Relaxed crystal structures

Zr4ON4 (I4/m), relaxed in r2SCAN:
{"group": "I4/m", "cell": {"a": 7.164, "c": 4.505}, "sites": [["Zr", "8h", 0.1998, 0.3899, 0], ["N", "8h", 0.3139, 0.1027, 0], ["O", "2b", 0, 0, 0.5]]}

Zr4P4S (I4/m), relaxed in r2SCAN:
{"group": "I4/m", "cell": {"a": 8.291, "c": 5.239}, "sites": [["Zr", "8h", 0.1994, 0.397, 0], ["P", "8h", 0.2943, 0.0967, 0], ["S", "2b", 0, 0, 0.5]]}

Mg2Zr2S5 (P-3m1), relaxed in r2SCAN:
{"group": "P-3m1", "cell": {"a": 3.633, "c": 15.46}, "sites": [["S", "1a", 0, 0, 0], ["Mg", "2d", "1/3", "2/3", 0.0977], ["S", "2d", "2/3", "1/3", 0.1945], ["Zr", "2c", 0, 0, 0.3054], ["S", "2d", "1/3", "2/3", 0.3979]]}

Zr4C2S3 (R3m), relaxed in r2SCAN:
{"group": "R3m", "cell": {"a": 3.459, "c": 45.252}, "sites": [["S", "3a", 0, 0, 0], ["Zr", "3a", 0, 0, 0.3736], ["Zr", "3a", 0, 0, 0.2931], ["C", "3a", 0, 0, 0.7329], ["C", "3a", 0, 0, 0.6004], ["Zr", "3a", 0, 0, 0.0971], ["Zr", "3a", 0, 0, 0.9029], ["S", "3a", 0, 0, 0.4647], ["S", "3a", 0, 0, 0.202]]}

Sc2Zr2N2S3 (R-3m), relaxed in r2SCAN:
{"group": "R-3m", "cell": {"a": 3.647, "c": 37.7}, "sites": [["S", "3a", 0, 0, 0], ["Sc", "6c", 0, 0, 0.2953], ["S", "6c", 0, 0, 0.4139], ["Zr", "6c", 0, 0, 0.1329], ["N", "6c", 0, 0, 0.1898]]}

Zr4CN2S2 (R-3m), relaxed in PBE:
{"group": "R-3m", "cell": {"a": 3.549, "c": 37.56}, "sites": [["C", "3a", 0, 0, 0], ["Zr", "6c", 0, 0, 0.3017], ["S", "6c", 0, 0, 0.4121], ["Zr", "6c", 0, 0, 0.2023], ["N", "6c", 0, 0, 0.1429]]}

Mg2Zr2S5 (P-3m1), relaxed in PBE:
{"group": "P-3m1", "cell": {"a": 3.633, "c": 16.046}, "sites": [["S", "1a", 0, 0, 0], ["Mg", "2d", "1/3", "2/3", 0.0949], ["S", "2d", "2/3", "1/3", 0.1892], ["Zr", "2c", 0, 0, 0.2963], ["S", "2d", "1/3", "2/3", 0.3862]]}

Mg2Zr2Se2S3 (P-3m1), relaxed in r2SCAN:
{"group": "P-3m1", "cell": {"a": 3.673, "c": 15.778}, "sites": [["S", "1a", 0, 0, 0], ["Mg", "2d", "1/3", "2/3", 0.0953], ["S", "2d", "2/3", "1/3", 0.1893], ["Zr", "2c", 0, 0, 0.296], ["Se", "2d", "1/3", "2/3", 0.3975]]}

Mg2Zr2Se3S2 (P-3m1), relaxed in PBE:
{"group": "P-3m1", "cell": {"a": 3.752, "c": 16.69}, "sites": [["Se", "1a", 0, 0, 0], ["Mg", "2d", "1/3", "2/3", 0.097], ["Se", "2d", "2/3", "1/3", 0.1957], ["Zr", "2c", 0, 0, 0.3068], ["S", "2d", "1/3", "2/3", 0.3878]]}

ZrSiTe (P4/nmm), relaxed in PBE:
{"group": "P4/nmm", "origin": 2, "cell": {"a": 3.685, "c": 10.298}, "sites": [["Zr", "2c", 0.25, 0.25, 0.2075], ["Si", "2a", 0.75, 0.25, 0], ["Te", "2c", 0.25, 0.25, 0.6588]]}

Ca2Zr2S5 (P-3m1), relaxed in r2SCAN:
{"group": "P-3m1", "cell": {"a": 3.776, "c": 15.915}, "sites": [["S", "1a", 0, 0, 0], ["Ca", "2d", "1/3", "2/3", 0.1064], ["S", "2d", "2/3", "1/3", 0.2149], ["Zr", "2c", 0, 0, 0.3137], ["S", "2d", "1/3", "2/3", 0.3999]]}

Ca2Zr2S5 (P-3m1), relaxed in PBE:
{"group": "P-3m1", "cell": {"a": 3.776, "c": 16.615}, "sites": [["S", "1a", 0, 0, 0], ["Ca", "2d", "1/3", "2/3", 0.1025], ["S", "2d", "2/3", "1/3", 0.2068], ["Zr", "2c", 0, 0, 0.3016], ["S", "2d", "1/3", "2/3", 0.3849]]}
